Relaxed point defects in Cu2Al2Si5Se6S4 (C2)

Each is one defect in a periodic cell, named by the atoms that it adds and removes. Nearby atoms may have rearranged, and its site needn't be the most stable one. Unless it was free, the lattice is the bulk crystal's, which may come from another functional.

S in place of one Cu atom (Al6Cu5S13Se18Si15, charge -1), loosely relaxed in r2SCAN+rVV10:
57
Lattice="0 10.4149 0 -8.0013 0 -7.9577 -8.0096 5.2074 7.9504" pbc="T T T"
Si -6.647 1.304 -6.404
Se -8.012 7.722 -5.378
Se -8.042 2.615 -5.227
S -10.737 5.129 -5.215
S -5.436 10.385 -5.207
S -10.722 10.923 -4.811
Al -6.509 3.893 -3.97
Cu -4.027 6.376 -3.996
Cu -3.995 1.213 -3.917
Cu -9.375 6.407 -3.904
Al -6.866 9.204 -3.893
Al -11.894 9.308 -3.85
S -7.859 5.196 -2.676
S -2.735 5.126 -2.624
S -13.305 5.179 -2.602
Se -5.282 7.908 -2.603
Se -10.614 13.027 -2.557
Se -10.739 7.732 -2.452
S -13.367 10.376 -2.454
S -8.058 10.414 -2.457
Se -5.37 2.463 -2.414
Si -6.669 6.511 -1.437
Si -12.048 11.734 -1.386
Si -14.506 14.323 -1.384
Si -3.917 3.862 -1.348
Si -9.241 9.071 -1.345
Se -2.343 7.164 -0.094
Se -2.551 2.599 -0.025
Si -15.892 5.204 -0.026
Si -5.32 5.21 0.036
Se -8.058 7.618 -0.004
Si -10.66 10.408 0.026
Se -13.358 12.961 0.041
Se -13.261 7.603 0.089
Se -8.002 12.908 0.069
Si -1.266 8.84 1.048
Si -6.729 3.851 1.396
Si -12.036 9.035 1.382
S -3.064 9.883 1.383
Si -3.896 6.45 1.488
Si -9.334 11.721 1.5
Se -10.614 7.624 2.493
S -13.291 10.341 2.536
Se -5.297 12.856 2.476
S -7.961 5.18 2.558
Se -5.28 7.892 2.655
S -8.101 10.425 2.711
Se -10.714 13.138 2.659
Cu -6.615 6.369 3.936
Al -4.095 3.836 4.009
Al -9.465 9.102 3.95
Cu -6.622 11.609 4.034
Al -9.17 14.37 4.019
S -10.54 5.209 5.332
Se -7.911 7.89 5.31
Se -7.989 12.936 5.493
Si -9.291 6.517 6.519

S in place of one Cu atom (Al6Cu5S13Se18Si15, charge -3), loosely relaxed in r2SCAN+rVV10:
57
Lattice="0 10.4149 0 -8.0013 0 -7.9577 -8.0096 5.2074 7.9504" pbc="T T T"
Si -8.031 10.432 -7.872
Se -7.909 3.645 -6.541
Si -9.453 9.084 -6.503
Si -6.818 1.49 -6.417
Se -7.964 7.863 -5.309
S -7.774 1.364 -4.465
Al -6.861 3.649 -4.367
Cu -9.353 6.396 -4.026
Al -11.876 9.105 -3.99
Al -6.876 9.616 -3.953
Cu -3.977 6.325 -3.868
S -7.977 5.01 -2.851
Se -5.445 7.85 -2.66
S -13.268 10.326 -2.662
Se -10.637 12.962 -2.663
Se -5.432 2.484 -2.637
S -13.43 5.105 -2.481
Se -10.801 7.592 -2.51
S -2.684 5.142 -2.42
S -8.028 10.165 -2.014
Si -6.786 6.337 -1.603
Si -12.022 11.644 -1.458
Si -4.02 3.761 -1.417
Si -14.658 14.231 -1.261
Si -9.363 8.827 -1.199
Se -2.86 2.323 -0.067
Si -5.395 5.146 -0.055
Se -8.29 7.143 -0.05
Se -13.418 12.759 -0.007
Se -13.022 7.441 0.123
Se -2.628 7.628 0.095
Si -10.708 10.315 0.064
Se -7.988 12.861 0.067
Si -6.744 3.817 1.394
Si -4.067 6.475 1.446
Si -12.054 8.997 1.445
Si -9.337 11.65 1.483
Se -5.306 12.864 2.524
S -13.298 15.469 2.482
S -7.957 5.091 2.633
Se -10.545 7.664 2.577
Se -5.465 7.872 2.618
S -2.7 10.369 2.58
Se -10.737 13.042 2.649
S -2.88 5.189 2.705
S -13.212 10.264 2.681
S -8.116 10.385 2.739
Cu -12.059 6.291 3.907
Cu -6.689 6.345 4.043
Cu -6.672 11.615 4.033
Al -9.211 14.259 4.027
Al -4.156 3.874 4.062
Al -9.483 9.132 4.066
S -10.58 15.565 5.255
Se -7.954 7.874 5.431
Se -8.078 12.827 5.551
Si -9.391 6.439 6.518

S in place of one Cu atom (Al6Cu5S13Se18Si15, charge -2, atomic moments summing to 0.7 μB), loosely relaxed in r2SCAN+rVV10:
57
Lattice="0 10.4149 0 -8.0013 0 -7.9577 -8.0096 5.2074 7.9504" pbc="T T T"
Si -8.042 10.407 -7.89
Se -7.824 3.641 -6.608
Si -6.79 1.404 -6.404
Se -7.969 7.844 -5.318
S -7.828 1.477 -4.513
Al -6.791 3.649 -4.301
Cu -9.359 6.399 -4.008
Al -11.874 9.093 -3.982
Cu -3.988 6.349 -3.861
Al -6.921 9.567 -3.937
S -7.965 5.012 -2.854
Se -5.443 7.876 -2.652
S -13.268 10.322 -2.664
Se -5.415 2.46 -2.588
Se -10.636 12.971 -2.644
S -13.428 5.1 -2.467
Se -10.808 7.577 -2.487
S -2.691 5.132 -2.439
S -8.07 10.205 -2.065
Si -6.772 6.347 -1.601
Si -12.023 11.639 -1.462
Si -4.003 3.764 -1.394
Si -14.659 14.211 -1.271
Si -9.359 8.829 -1.211
Se -8.267 7.169 -0.053
Se -2.839 2.313 -0.05
Si -5.387 5.148 -0.048
Se -13.425 12.746 -0.005
Se -13.136 7.566 0.109
Se -2.628 7.617 0.086
Si -10.693 10.324 0.056
Se -7.99 12.869 0.062
Si -6.744 3.817 1.395
Si -1.464 9.069 1.448
Si -4.054 6.467 1.451
Si -12.03 9.021 1.461
Si -9.329 11.658 1.479
Se -5.305 12.864 2.523
S -13.34 15.503 2.512
S -7.963 5.089 2.63
Se -10.555 7.645 2.556
Se -5.453 7.854 2.627
S -2.684 10.359 2.594
Se -10.742 13.042 2.643
S -2.863 5.175 2.713
S -13.218 10.271 2.689
S -8.117 10.378 2.727
Cu -12.053 6.312 3.919
Cu -6.684 6.324 4.044
Al -9.482 9.123 4.049
Cu -6.672 11.606 4.024
Al -9.212 14.253 4.025
Al -4.158 3.869 4.069
S -10.593 15.552 5.256
Se -7.961 7.863 5.415
Se -8.081 12.815 5.544
Si -9.394 6.43 6.504

S in place of one Al atom (Al5Cu6S13Se18Si15, charge +1), loosely relaxed in r2SCAN+rVV10:
57
Lattice="0 10.4149 0 -8.0013 0 -7.9577 -8.0096 5.2074 7.9504" pbc="T T T"
Si -9.395 9.005 -6.569
Si -6.674 1.299 -6.473
Se -7.965 7.618 -5.457
Se -8.077 2.695 -5.321
S -5.462 10.397 -5.263
Al -6.524 3.927 -3.972
Al -11.85 9.092 -3.975
Al -6.823 9.1 -3.986
Cu -9.346 11.546 -3.967
Cu -3.984 1.132 -3.878
Cu -9.371 6.405 -3.942
S -7.908 5.168 -2.674
S -13.257 10.365 -2.704
Se -10.635 2.665 -2.58
S -2.637 5.138 -2.596
Se -5.281 7.858 -2.628
S -8.04 10.352 -2.554
Se -5.369 2.481 -2.473
Se -10.737 7.661 -2.426
S -2.836 10.305 -2.405
Si -6.687 6.473 -1.463
Si -12.047 11.665 -1.477
Si -1.44 1.235 -1.432
Si -3.889 3.861 -1.411
Si -9.265 9.056 -1.36
Se -13.54 12.747 -0.089
Se -2.66 2.541 -0.018
Si -5.278 5.183 -0.047
Se -2.633 7.633 0.044
Se -13.367 7.688 0.022
Se -8.009 7.678 -0.035
Si -10.693 10.394 0.028
Si -0.035 10.401 0.026
Se -7.903 12.727 -0.023
Si -6.6 3.721 1.227
Si -12.067 8.99 1.376
Si -3.992 6.476 1.479
Si -9.275 11.69 1.468
S -7.826 5.109 2.225
Se -10.648 7.561 2.467
S -2.619 10.336 2.55
Se -5.241 12.767 2.458
Se -5.401 7.865 2.631
S -13.251 10.358 2.554
S -2.795 5.173 2.713
S -8.121 10.363 2.699
Se -10.672 13.15 2.683
Cu -6.713 6.185 3.835
Al -9.495 9.032 3.93
Cu -11.934 11.585 3.933
Al -4.159 3.855 3.958
Cu -6.682 11.638 4.002
S -9.15 14.481 4.048
Se -8.009 7.695 5.244
S -5.411 5.118 5.372
Se -8.112 12.875 5.413
Si -6.641 14.287 6.59

S in place of one Al atom (Al5Cu6S13Se18Si15, charge -1), relaxed in r2SCAN+rVV10:
57
Lattice="0 10.4149 0 -8.0013 0 -7.9577 -8.0096 5.2074 7.9504" pbc="T T T"
Si -7.994 10.384 -7.912
Si -6.615 1.223 -6.444
Se -7.955 7.608 -5.488
Se -8.03 2.612 -5.299
S -5.416 10.351 -5.202
Al -6.479 3.846 -3.957
Cu -9.351 6.365 -3.992
Al -11.897 9.14 -4.014
Al -6.812 9.052 -3.979
Cu -9.353 11.498 -3.976
Cu -3.929 1.121 -3.85
S -7.896 5.12 -2.726
S -2.69 5.182 -2.666
Se -5.274 7.788 -2.669
S -13.28 10.415 -2.708
Se -10.63 2.647 -2.631
S -8.053 10.297 -2.57
Se -10.779 7.636 -2.544
Se -5.307 2.448 -2.414
S -2.73 10.388 -2.267
Si -6.694 6.429 -1.488
Si -12.013 11.657 -1.459
Si -3.86 3.923 -1.398
Si -9.323 8.997 -1.415
Si -14.639 14.237 -1.359
Si -1.343 1.361 -1.323
Se -8.104 7.583 -0.103
Se -13.383 12.844 -0.06
Se -2.56 2.724 0.043
Si -5.317 5.156 -0.04
Se -13.281 7.54 0.027
Se -2.625 7.591 0.049
Si -10.656 10.339 -0.002
Se -7.916 12.715 -0.007
Si -6.704 3.773 1.262
Si -12.042 8.944 1.353
Si -1.396 8.997 1.37
Si -4.045 6.483 1.472
Si -9.397 11.716 1.456
S -7.839 5.19 2.233
Se -10.813 13.062 2.434
Se -10.61 7.556 2.5
S -13.324 10.242 2.484
S -2.626 10.344 2.506
Se -5.306 12.784 2.457
Se -5.424 7.938 2.569
S -2.849 5.174 2.705
S -8.135 10.382 2.661
Cu -6.639 6.249 3.826
Cu -11.995 11.521 3.804
Al -4.207 3.84 3.95
Al -9.467 9.089 3.927
Cu -6.765 11.661 4.003
S -9.083 14.818 4.572
Se -7.972 7.786 5.264
S -5.43 5.104 5.366
Se -8.178 12.926 5.495

S in place of one Al atom (Al5Cu6S13Se18Si15, charge -3), loosely relaxed in r2SCAN+rVV10:
57
Lattice="0 10.4149 0 -8.0013 0 -7.9577 -8.0096 5.2074 7.9504" pbc="T T T"
Si -6.696 1.239 -6.561
Se -7.956 7.613 -5.546
Se -8.057 2.677 -5.394
S -5.484 10.397 -5.289
Cu -9.319 11.528 -4.06
Al -6.509 3.898 -4.012
Cu -9.36 6.399 -4.037
Al -11.823 9.13 -4.004
Al -6.824 9.071 -4.036
Cu -4.051 1.187 -3.918
S -7.923 5.161 -2.754
Se -10.57 2.662 -2.709
S -2.778 5.111 -2.677
Se -5.31 7.81 -2.675
S -13.132 10.378 -2.664
S -8.039 10.341 -2.615
S -13.244 5.246 -2.486
Se -10.704 7.654 -2.517
Se -5.448 2.491 -2.445
S -2.92 10.375 -2.412
Si -1.568 1.191 -1.477
Si -6.717 6.443 -1.487
Si -11.962 11.75 -1.456
Si -3.932 3.866 -1.383
Si -9.294 9.075 -1.4
Se -8.073 7.659 -0.088
Se -13.223 13.069 -0.141
Se -2.62 2.651 0.008
Si -5.349 5.15 -0.02
Se -13.336 7.641 -0.023
Se -2.729 7.615 0.038
Si -10.651 10.428 0.012
Se -7.935 12.765 0.078
Si -12.073 9.012 1.317
Si -1.395 9 1.29
Si -6.74 3.846 1.362
Si -4.09 6.51 1.487
Si -9.395 11.751 1.551
S -7.85 5.362 2.227
Se -10.698 7.583 2.457
S -13.333 10.33 2.461
S -2.603 10.327 2.478
Se -5.411 12.844 2.623
S -2.852 5.188 2.668
Se -5.427 7.948 2.657
S -8.148 10.325 2.668
Se -10.635 13.151 2.68
Cu -12.002 11.574 3.808
Cu -6.626 6.163 3.922
Al -9.503 9.04 3.93
Al -4.209 3.936 4
Cu -6.824 11.433 4.18
S -8.03 14.187 4.65
Se -8.065 7.71 5.266
Se -8.175 12.309 5.98
Si -6.753 14.235 6.368
Si -8.065 15.572 7.851

S in place of one Al atom (Al5Cu6S13Se18Si15, charge -2, atomic moments summing to 0.8 μB), loosely relaxed in r2SCAN+rVV10:
57
Lattice="0 10.4149 0 -8.0013 0 -7.9577 -8.0096 5.2074 7.9504" pbc="T T T"
Si -6.641 1.207 -6.574
Se -7.976 7.642 -5.585
Se -8.048 2.624 -5.431
S -5.45 10.386 -5.27
Cu -9.36 6.435 -4.052
Al -6.521 3.86 -4.043
Al -6.836 9.077 -4.05
Al -11.878 9.162 -4.033
Cu -9.303 11.515 -4.043
Cu -3.965 1.175 -3.922
S -7.925 5.154 -2.796
Se -10.541 2.696 -2.727
Se -5.32 7.817 -2.696
S -13.162 10.495 -2.709
S -2.839 5.137 -2.628
Se -10.758 7.673 -2.551
S -8.054 10.305 -2.589
S -2.626 10.359 -2.605
Se -5.436 2.436 -2.483
S -13.371 5.154 -2.54
Si -6.733 6.445 -1.53
Si -11.929 11.793 -1.455
Si -3.988 3.836 -1.377
Si -9.315 9.028 -1.394
Se -8.115 7.574 -0.09
Se -13.119 13.139 -0.1
Se -2.662 2.585 -0.028
Si -5.398 5.174 -0.023
Se -13.258 7.58 -0.026
Se -2.807 7.75 -0.012
Si -10.641 10.416 -0.003
Se -7.974 12.828 0.071
Si -12.063 9.016 1.309
Si -1.423 9.048 1.283
Si -6.785 3.861 1.397
Si -4.093 6.536 1.44
Si -9.414 11.767 1.536
S -13.37 10.304 2.426
Se -10.641 7.657 2.473
S -2.625 10.364 2.484
Se -5.301 12.856 2.5
S -7.953 5.065 2.617
S -2.849 5.233 2.631
Se -5.469 7.958 2.596
Se -10.756 13.116 2.612
S -8.146 10.465 2.763
Cu -12.051 11.526 3.8
Cu -6.621 6.315 3.934
Al -4.176 3.947 3.97
Al -9.499 9.125 3.976
Cu -6.788 11.846 4.185
S -8.123 13.679 4.68
Se -7.991 7.858 5.314
Si -9.474 6.461 6.436
Se -8.066 12.052 6.353
Si -6.769 14.124 6.418
Si -8.051 15.579 7.84

S in place of one Si atom (Al6Cu6S13Se18Si14, charge +2), relaxed in r2SCAN+rVV10:
57
Lattice="0 10.4149 0 -8.0013 0 -7.9577 -8.0096 5.2074 7.9504" pbc="T T T"
Si -6.68 1.344 -6.437
Se -7.959 7.728 -5.614
Se -8.107 2.698 -5.35
S -5.502 10.388 -5.311
Cu -9.304 6.487 -4.058
Cu -4.032 1.227 -3.969
Al -6.517 3.911 -3.981
Al -11.861 9.08 -3.954
Al -6.846 9.1 -3.986
Cu -9.295 11.551 -3.934
S -7.919 5.198 -2.756
Se -5.291 7.837 -2.677
Se -10.546 2.7 -2.589
S -13.186 10.38 -2.645
Se -5.443 2.424 -2.457
S -2.731 5.113 -2.495
Se -10.715 7.614 -2.479
S -8.032 10.323 -2.519
Si -6.7 6.465 -1.5
Si -1.447 1.309 -1.402
Si -3.999 3.809 -1.351
Si -9.26 8.991 -1.357
Si -11.892 11.643 -1.445
Se -13.407 12.789 -0.166
Se -2.777 2.432 0.026
Si -5.364 5.189 0.001
Se -13.311 7.558 0.014
Se -8.026 7.607 -0.04
Se -2.789 7.886 0.023
Si -10.604 10.328 0.054
S -0.171 10.504 0.113
Se -7.946 12.801 0.078
Si -6.749 3.818 1.387
Si -12.06 8.972 1.369
Si -1.489 9.119 1.43
Si -4.032 6.543 1.451
Si -9.289 11.669 1.544
S -8.013 5.118 2.548
Se -10.586 7.63 2.507
S -13.296 10.312 2.499
Se -5.291 12.859 2.536
S -2.727 5.243 2.583
S -2.657 10.419 2.615
Se -10.787 13.06 2.592
Se -5.438 7.877 2.666
S -8.056 10.457 2.873
Al -4.014 3.939 3.909
Cu -6.701 6.282 3.975
Al -9.476 9.091 4.049
Cu -12.004 11.466 3.961
Al -9.296 14.336 3.956
Cu -6.681 11.838 4.221
S -5.429 5.018 5.346
S -10.614 15.579 5.347
Se -7.942 7.795 5.437
Se -8.355 12.855 5.64
Si -6.27 13.576 5.885

S in place of one Si atom (Al6Cu6S13Se18Si14, charge -2), relaxed in r2SCAN+rVV10:
57
Lattice="0 10.4149 0 -8.0013 0 -7.9577 -8.0096 5.2074 7.9504" pbc="T T T"
Se -8.035 7.861 -5.789
Se -7.936 2.511 -5.57
Al -6.593 3.832 -4.207
Cu -9.302 6.517 -4.231
Al -6.797 9.124 -4.128
Cu -9.221 11.531 -4.116
Al -11.951 9.076 -3.887
S -7.934 5.184 -2.924
Se -5.353 7.775 -2.75
Se -10.473 2.645 -2.71
Se -5.486 2.482 -2.577
S -13.144 5.231 -2.564
Se -10.637 7.619 -2.562
S -8.001 10.317 -2.626
S -13.194 10.413 -2.573
S -2.724 5.119 -2.454
Si -6.75 6.4 -1.587
Si -1.795 1.143 -1.484
Si -11.828 11.685 -1.452
Si -4.104 3.849 -1.395
Si -9.22 9.012 -1.423
Si -14.306 14.556 -0.974
Se -3.038 2.366 -0.057
Se -8.021 7.575 -0.109
Si -5.465 5.18 -0.015
Se -13.043 7.623 -0.015
Se -2.968 7.781 -0.007
Si -10.517 10.36 -0.001
S -0.75 10.481 0.011
Se -12.961 12.887 0.027
Se -7.865 12.754 0.101
Si -14.396 6.097 1.162
Si -11.962 9.036 1.317
Si -1.75 9.139 1.318
Si -6.733 3.804 1.437
Si -4.154 6.499 1.463
Si -9.212 11.596 1.544
S -2.786 5.212 2.524
Se -10.537 7.682 2.52
S -13.236 10.323 2.476
S -7.985 5.076 2.625
Se -5.291 12.884 2.587
Se -5.517 7.86 2.713
S -2.804 10.391 2.651
Se -10.592 13 2.691
S -13.226 15.479 2.755
S -8.035 10.348 2.871
Cu -11.95 11.459 3.95
Al -4.043 3.948 3.982
Cu -11.994 6.486 3.981
Cu -6.695 6.224 4.095
Al -9.464 9.068 4.106
Al -9.072 14.176 4.149
Cu -6.693 11.716 4.174
S -10.745 15.423 5.156
Se -8.122 7.631 5.527
Se -7.902 12.983 5.768

S in place of one Si atom (Al6Cu6S13Se18Si14, charge -4), loosely relaxed in r2SCAN+rVV10:
57
Lattice="0 10.4149 0 -8.0013 0 -7.9577 -8.0096 5.2074 7.9504" pbc="T T T"
Si -6.622 1.286 -6.579
Si -9.476 9.123 -6.398
Se -8.038 2.71 -5.472
Se -7.928 7.777 -5.394
S -10.674 10.192 -5.032
Cu -9.277 6.318 -4.119
Cu -9.194 11.562 -3.988
Al -6.528 3.789 -3.947
Al -6.762 9.332 -3.92
Al -11.951 4.491 -3.747
Al -11.562 8.725 -3.357
S -7.819 5.129 -2.737
Se -5.246 7.858 -2.724
S -13.22 10.324 -2.711
Se -10.665 2.731 -2.6
Se -11.058 6.471 -2.575
S -7.637 10.749 -2.609
Se -5.307 2.375 -2.47
S -2.667 5.146 -2.528
Si -6.647 6.488 -1.453
S -10.159 9.119 -1.495
Si -12.147 11.768 -1.528
Si -3.908 3.813 -1.345
Se -2.7 2.326 -0.066
Si -10.833 10.481 -0.098
Si -5.297 5.216 -0.049
Se -13.276 7.692 -0.032
Se -13.584 12.756 -0.047
Se -7.755 7.506 0.065
Se -2.727 7.896 0.084
Si -0.114 10.376 0.063
Se -7.756 12.789 0.052
Si -12.11 9.122 1.342
Si -9.257 11.634 1.329
Si -6.631 3.863 1.405
Si -3.972 6.514 1.436
S -2.646 5.086 2.32
Se -10.601 7.729 2.385
S -8.027 5.102 2.493
S -13.364 5.175 2.5
Se -10.705 13.012 2.489
S -13.331 10.311 2.619
Se -5.185 2.747 2.738
S -8.081 10.389 2.659
Se -5.239 7.818 2.816
Cu -11.984 6.427 3.847
Cu -6.711 6.282 3.906
Al -9.493 9.142 3.934
Cu -11.951 11.526 3.938
Cu -6.593 11.638 3.93
Al -9.18 14.218 3.906
S -10.548 5.143 5.14
Se -7.989 7.859 5.29
Se -8.214 12.68 5.437
S -5.771 5.069 5.579
Si -9.369 6.42 6.431
Si -6.916 14.099 6.656

S in place of one Si atom (Al6Cu6S13Se18Si14, charge +1, atomic moments summing to 0.6 μB), relaxed in r2SCAN+rVV10:
57
Lattice="0 10.4149 0 -8.0013 0 -7.9577 -8.0096 5.2074 7.9504" pbc="T T T"
Si -6.703 1.337 -6.444
Se -7.961 7.721 -5.6
Se -8.118 2.7 -5.347
S -5.515 10.393 -5.308
Cu -9.317 6.468 -4.061
Cu -4.041 1.223 -3.964
Al -6.522 3.905 -3.979
Al -6.856 9.102 -3.985
Al -11.869 9.081 -3.937
Cu -9.306 11.549 -3.936
S -7.915 5.2 -2.756
Se -5.293 7.848 -2.678
Se -10.568 2.686 -2.603
S -13.412 5.12 -2.567
S -13.196 10.345 -2.624
Se -5.448 2.426 -2.451
S -2.735 5.113 -2.497
Se -10.709 7.606 -2.477
S -8.039 10.327 -2.519
Si -6.7 6.474 -1.501
Si -1.451 1.307 -1.423
Si -9.273 8.996 -1.355
Si -11.945 11.669 -1.429
Si -3.998 3.813 -1.347
Se -13.376 12.834 -0.105
Se -2.779 2.418 0.019
Si -5.364 5.203 -0.004
Se -13.329 7.562 0.018
Se -8.029 7.613 -0.038
Se -2.75 7.83 0.031
Si -10.632 10.335 0.034
S -0.173 10.495 0.112
Se -7.973 12.813 0.078
Si -6.746 3.822 1.375
Si -12.067 8.975 1.367
Si -1.487 9.106 1.428
Si -4.033 6.541 1.47
Si -9.315 11.658 1.533
Se -10.605 7.619 2.501
S -13.301 10.31 2.509
Se -5.285 12.87 2.477
S -8.003 5.114 2.553
S -2.766 5.225 2.614
S -2.659 10.405 2.613
Se -10.761 13.072 2.621
Se -5.44 7.906 2.65
S -8.087 10.432 2.832
Al -4.102 3.942 3.963
Cu -6.693 6.304 3.961
Al -9.489 9.093 4.028
Cu -12.002 11.476 3.961
Al -9.225 14.299 3.999
Cu -6.638 11.792 4.18
S -10.605 15.579 5.327
Se -7.957 7.802 5.419
Se -8.267 12.9 5.664
Si -6.083 13.534 5.803

S in place of one Si atom (Al6Cu6S13Se18Si14, charge -1, atomic moments summing to 0.6 μB), relaxed in r2SCAN+rVV10:
57
Lattice="0 10.4149 0 -8.0013 0 -7.9577 -8.0096 5.2074 7.9504" pbc="T T T"
Se -8.054 7.844 -5.797
Se -7.861 2.408 -5.645
Al -6.573 3.792 -4.231
Cu -9.308 6.498 -4.234
Al -6.823 9.099 -4.142
Cu -9.213 11.533 -4.137
Al -11.974 9.108 -3.895
S -7.947 5.137 -2.965
Se -5.379 7.749 -2.768
Se -10.463 2.657 -2.732
Se -5.487 2.45 -2.586
S -13.144 5.272 -2.576
Se -10.641 7.647 -2.595
S -7.993 10.321 -2.636
S -13.197 10.438 -2.532
S -2.754 5.11 -2.448
Si -6.779 6.367 -1.618
Si -1.787 1.171 -1.453
Si -4.119 3.827 -1.391
Si -9.229 9.024 -1.443
Si -11.82 11.724 -1.448
Si -14.205 14.613 -0.984
Se -8.068 7.541 -0.151
Se -12.977 7.545 -0.061
Se -3.058 2.361 -0.029
Si -5.489 5.167 -0.024
Se -2.991 7.797 -0.019
Si -10.522 10.365 0.01
S -0.733 10.467 0.024
Se -7.895 12.752 0.119
Se -12.893 13.004 0.054
Si -14.311 6.065 1.111
Si -11.951 8.999 1.317
Si -1.766 9.13 1.327
Si -6.758 3.804 1.444
Si -4.178 6.514 1.448
Si -9.213 11.594 1.585
S -13.245 10.299 2.432
S -2.816 5.227 2.52
Se -10.526 7.668 2.533
S -7.996 5.085 2.641
S -2.815 10.408 2.639
Se -5.317 12.882 2.599
Se -5.537 7.883 2.703
S -13.232 15.428 2.695
Se -10.57 12.984 2.772
S -8.034 10.375 2.937
Cu -12.008 6.442 3.948
Cu -11.985 11.42 3.94
Al -4.053 3.947 3.968
Cu -6.715 6.266 4.093
Al -9.473 9.069 4.128
Cu -6.699 11.761 4.237
Al -9.051 14.211 4.198
S -10.743 15.436 5.193
Se -8.119 7.654 5.557
Se -7.815 13.088 5.865

S in place of one Si atom (Al6Cu6S13Se18Si14, charge -3, atomic moments summing to 0.7 μB), relaxed in r2SCAN+rVV10:
57
Lattice="0 10.4149 0 -8.0013 0 -7.9577 -8.0096 5.2074 7.9504" pbc="T T T"
Si -6.642 1.276 -6.559
Si -9.48 9.118 -6.433
Se -8.04 2.732 -5.468
Se -7.945 7.767 -5.406
S -5.412 10.4 -5.356
S -10.663 10.221 -5.073
Cu -9.298 6.318 -4.128
Al -6.5 3.85 -3.993
Cu -9.199 11.619 -4.001
Al -6.809 9.274 -3.901
Al -11.976 4.497 -3.725
Al -11.565 8.75 -3.44
S -7.813 5.151 -2.765
Se -5.253 7.861 -2.72
S -13.183 10.315 -2.688
Se -10.65 2.771 -2.579
Se -11.034 6.561 -2.553
S -7.821 10.659 -2.554
Se -5.324 2.395 -2.517
S -2.722 5.109 -2.54
S -9.997 9.19 -1.596
Si -6.647 6.481 -1.45
Si -12.112 11.774 -1.519
Si -3.938 3.79 -1.321
Se -2.736 2.293 -0.063
Si -10.773 10.47 -0.112
Si -5.316 5.207 -0.032
Se -13.287 7.643 -0.034
Se -13.543 12.775 -0.044
Se -7.741 7.499 0.08
Se -2.728 7.873 0.07
Si -0.108 10.367 0.052
Se -7.759 12.791 0.07
Si -12.078 9.066 1.298
Si -6.64 3.861 1.431
Si -3.99 6.526 1.439
Si -9.235 11.623 1.361
S -2.674 5.106 2.367
Se -10.577 7.699 2.371
S -8.03 5.104 2.514
S -13.292 10.315 2.531
Se -10.701 13.005 2.49
S -8.072 10.369 2.68
Se -5.184 2.742 2.754
Se -5.259 7.846 2.798
Cu -6.714 6.305 3.914
Cu -11.953 6.429 3.86
Al -9.498 9.122 3.942
Cu -11.97 11.521 3.917
Cu -6.575 11.618 3.949
Al -9.177 14.206 3.919
S -10.549 5.126 5.155
Se -7.992 7.866 5.313
Se -8.196 12.668 5.45
S -5.759 5.094 5.584
Si -9.374 6.417 6.433
Si -6.891 14.095 6.651

S in place of one Se atom (Al6Cu6S13Se17Si15, charge -2), loosely relaxed in r2SCAN+rVV10:
57
Lattice="0 10.4149 0 -8.0013 0 -7.9577 -8.0096 5.2074 7.9504" pbc="T T T"
Si -6.671 1.2 -6.515
Se -7.942 7.632 -5.484
Se -8.053 2.656 -5.375
S -5.449 10.358 -5.25
Al -6.518 3.877 -4.005
Cu -9.351 6.406 -3.993
Al -11.868 9.092 -4.006
Al -6.826 9.089 -3.983
Cu -9.311 11.528 -4
Se -10.617 2.637 -2.668
S -7.893 5.152 -2.714
S -13.239 10.36 -2.748
Se -5.286 7.852 -2.616
Se -5.421 2.385 -2.507
S -2.778 5.095 -2.525
S -13.228 5.286 -2.541
Se -10.745 7.636 -2.481
S -8.044 10.335 -2.54
Si -6.699 6.46 -1.47
Si -12.096 11.726 -1.504
Si -3.999 3.77 -1.37
Si -9.326 9.057 -1.368
Se -13.532 12.991 -0.334
Se -8.079 7.626 -0.06
Se -2.749 2.395 -0.048
Si -5.355 5.157 0.007
Se -13.303 7.611 0.036
Se -2.605 7.636 0.015
Si -10.733 10.437 -0.002
Se -7.966 12.835 0.054
Si -1.355 9.04 1.338
Si -6.746 3.821 1.405
Si -3.98 6.488 1.428
Si -12.079 9.016 1.361
Si -9.368 11.714 1.492
Se -10.638 7.653 2.504
Se -5.391 7.921 2.523
S -2.604 10.318 2.54
S -13.297 10.352 2.532
S -7.97 5.063 2.606
S -2.764 5.176 2.63
S -8.144 10.338 2.63
Se -5.333 12.875 2.582
Se -10.598 13.134 2.744
Cu -6.555 6.3 3.891
Cu -11.973 11.554 3.94
Al -4.154 3.999 4.007
Cu -11.965 6.326 3.999
Al -9.482 9.115 4.002
Cu -6.814 11.636 4.037
Al -8.834 14.158 4.351
Se -7.949 7.831 5.303
S -10.513 15.503 5.27
S -8.266 12.352 5.591
Si -6.99 14.269 6.102
Si -9.36 6.438 6.482
Si -7.991 15.541 7.889
